Relaxed crystal structures

Na2Y3AgTe6 (C2/m), relaxed in r2SCAN+rVV10:
{"group": "C2/m", "cell": {"a": 7.59, "b": 13.147, "c": 7.692, "beta": 109.16}, "sites": [["Na", "4g", 0, 0.1662, 0], ["Ag", "2b", 0, 0.5, 0], ["Y", "2c", 0, 0, 0.5], ["Y", "4h", 0, 0.6675, 0.5], ["Te", "4i", 0.2578, 0, 0.2577], ["Te", "8j", 0.2501, 0.3357, 0.2572]]}

Na7AgTe4 (P-43m), relaxed in r2SCAN+rVV10:
{"group": "P-43m", "cell": {"a": 7.132}, "sites": [["Ag", "1a", 0, 0, 0], ["Na", "1b", 0.5, 0.5, 0.5], ["Na", "3c", 0, 0.5, 0.5], ["Na", "3d", 0.5, 0, 0], ["Te", "4e", 0.2432, 0.2432, 0.2432]]}

Na7AgTe4 (P42/nmc), relaxed in r2SCAN+rVV10:
{"group": "P4_2/nmc", "origin": 1, "cell": {"a": 10.09, "c": 7.136}, "sites": [["Ag", "2a", 0, 0, 0], ["Na", "2b", 0, 0, 0.5], ["Na", "4d", 0, 0.5, -0.0105], ["Na", "8f", 0.2501, 0.2501, 0], ["Te", "8g", 0, 0.2432, 0.2393]]}

Li3Ba2AgTe4 (P-3m1), relaxed in r2SCAN+rVV10:
{"group": "P-3m1", "cell": {"a": 9.492, "c": 7.915}, "sites": [["Ba", "1a", 0, 0, 0], ["Ba", "3e", 0.5, 0, 0], ["Ag", "2d", "1/3", "2/3", 0.363], ["Li", "6i", 0.1693, 0.8307, 0.6172], ["Te", "2d", "1/3", "2/3", 0.7321], ["Te", "6i", 0.165, 0.835, 0.2665]]}

Li3Ba2AgTe4 (Pmc21), relaxed in r2SCAN+rVV10:
{"group": "Pmc2_1", "cell": {"a": 9.123, "b": 11.797, "c": 10.763}, "sites": [["Ba", "2a", 0, 0.0669, 0.2455], ["Ba", "2b", 0.5, 0.056, 0.2487], ["Ba", "4c", 0.2469, 0.438, 0.7549], ["Ag", "2a", 0, 0.3493, 0.0543], ["Li", "2b", 0.5, 0.3443, 0.0548], ["Li", "4c", 0.2487, 0.1596, 0.9544], ["Li", "2a", 0, 0.7989, 0.0792], ["Ag", "2b", 0.5, 0.7957, 0.0732], ["Li", "4c", 0.257, 0.7051, 0.9269], ["Te", "2a", 0, 0.4204, 0.4848], ["Te", "2b", 0.5, 0.431, 0.4881], ["Te", "4c", 0.2464, 0.0709, 0.5132], ["Te", "2a", 0, 0.7801, 0.3282], ["Te", "2b", 0.5, 0.7736, 0.3353], ["Te", "4c", 0.2556, 0.7239, 0.6768]]}

Li3Sr2AgTe4 (P-3m1), relaxed in r2SCAN+rVV10:
{"group": "P-3m1", "cell": {"a": 9.284, "c": 7.644}, "sites": [["Sr", "1a", 0, 0, 0], ["Sr", "3e", 0.5, 0, 0], ["Ag", "2d", "1/3", "2/3", 0.3672], ["Li", "6i", 0.1689, 0.8311, 0.6202], ["Te", "2d", "1/3", "2/3", 0.7456], ["Te", "6i", 0.1643, 0.8357, 0.2561]]}

Na3Ba2AgTe4 (P-3m1), relaxed in r2SCAN+rVV10:
{"group": "P-3m1", "cell": {"a": 9.929, "c": 8.102}, "sites": [["Ba", "1a", 0, 0, 0], ["Ba", "3e", 0.5, 0, 0], ["Ag", "2d", "1/3", "2/3", 0.3613], ["Na", "6i", 0.169, 0.831, 0.6205], ["Te", "2d", "1/3", "2/3", 0.742], ["Te", "6i", 0.1706, 0.8294, 0.2448]]}
